Relaxed structures: P-3m1 ZrSe2(0001) on P42/mnm MgF2(110)

8 cells of ZrSe2(0001) on 5 of MgF2(110), with [1-100] along [1-10]; the film is strained by −0.3% and −1.4% in the plane and +1.9% along its normal. The learned potential PET-MAD placed the film on the substrate, for up to three pairs of terminations. DFT then relaxed up to 6 Å on each side of the interface, with the rest of the substrate held and the rest of the film rigid, and the same atoms of each slab alone.

The strained slab of P-3m1 ZrSe2(0001) alone (64 Se and 32 Zr atoms), relaxed in r2SCAN+rVV10:
96
Lattice="0 6.4861 0 -15.1333 0 0 0 0 35.84" pbc="T T F"
Se -12.518 1.449 7.015
Se -8.734 1.449 7.015
Se -4.951 1.449 7.015
Se -1.168 1.449 7.015
Se -14.409 4.692 7.015
Se -10.626 4.692 7.015
Se -6.843 4.692 7.015
Se -3.059 4.692 7.015
Zr -14.409 2.522 8.592
Zr -10.626 2.522 8.592
Zr -6.842 2.522 8.592
Zr -3.059 2.522 8.592
Zr -12.517 5.766 8.592
Zr -8.734 5.766 8.592
Zr -4.951 5.766 8.592
Zr -1.167 5.766 8.592
Se -14.408 0.357 10.166
Se -10.625 0.357 10.166
Se -6.841 0.357 10.166
Se -3.058 0.357 10.166
Se -12.516 3.6 10.166
Se -8.733 3.6 10.166
Se -4.95 3.6 10.166
Se -1.166 3.6 10.166
Se -12.51 1.42 13.171
Se -8.726 1.42 13.171
Se -4.943 1.42 13.171
Se -1.16 1.42 13.171
Se -14.401 4.663 13.171
Se -10.618 4.663 13.171
Se -6.835 4.663 13.171
Se -3.051 4.663 13.171
Zr -14.402 2.496 14.757
Zr -10.618 2.496 14.757
Zr -6.835 2.496 14.757
Zr -3.051 2.496 14.757
Zr -12.51 5.739 14.757
Zr -8.726 5.739 14.757
Zr -4.943 5.739 14.757
Zr -1.16 5.739 14.757
Se -14.401 0.33 16.343
Se -10.618 0.33 16.343
Se -6.835 0.33 16.343
Se -3.051 0.33 16.343
Se -12.51 3.573 16.343
Se -8.726 3.573 16.343
Se -4.943 3.573 16.343
Se -1.16 3.573 16.343
Se -12.51 1.42 19.483
Se -8.726 1.42 19.483
Se -4.943 1.42 19.483
Se -1.16 1.42 19.483
Se -14.401 4.663 19.483
Se -10.618 4.663 19.483
Se -6.835 4.663 19.483
Se -3.051 4.663 19.483
Zr -14.402 2.496 21.069
Zr -10.618 2.496 21.069
Zr -6.835 2.496 21.069
Zr -3.051 2.496 21.069
Zr -12.51 5.739 21.069
Zr -8.726 5.739 21.069
Zr -4.943 5.739 21.069
Zr -1.16 5.739 21.069
Se -14.401 0.33 22.654
Se -10.618 0.33 22.654
Se -6.835 0.33 22.654
Se -3.051 0.33 22.654
Se -12.51 3.573 22.654
Se -8.726 3.573 22.654
Se -4.943 3.573 22.654
Se -1.16 3.573 22.654
Se -12.511 1.406 25.671
Se -8.727 1.406 25.671
Se -4.944 1.406 25.671
Se -1.161 1.406 25.671
Se -14.402 4.649 25.671
Se -10.619 4.649 25.671
Se -6.835 4.649 25.671
Se -3.052 4.649 25.671
Zr -14.407 2.471 27.244
Zr -10.623 2.471 27.244
Zr -6.84 2.471 27.244
Zr -3.057 2.471 27.244
Zr -12.515 5.714 27.244
Zr -8.732 5.714 27.244
Zr -4.948 5.714 27.244
Zr -1.165 5.714 27.244
Se -14.402 0.311 28.825
Se -10.619 0.311 28.825
Se -6.835 0.311 28.825
Se -3.052 0.311 28.825
Se -12.51 3.554 28.825
Se -8.727 3.554 28.825
Se -4.944 3.554 28.825
Se -1.16 3.554 28.825
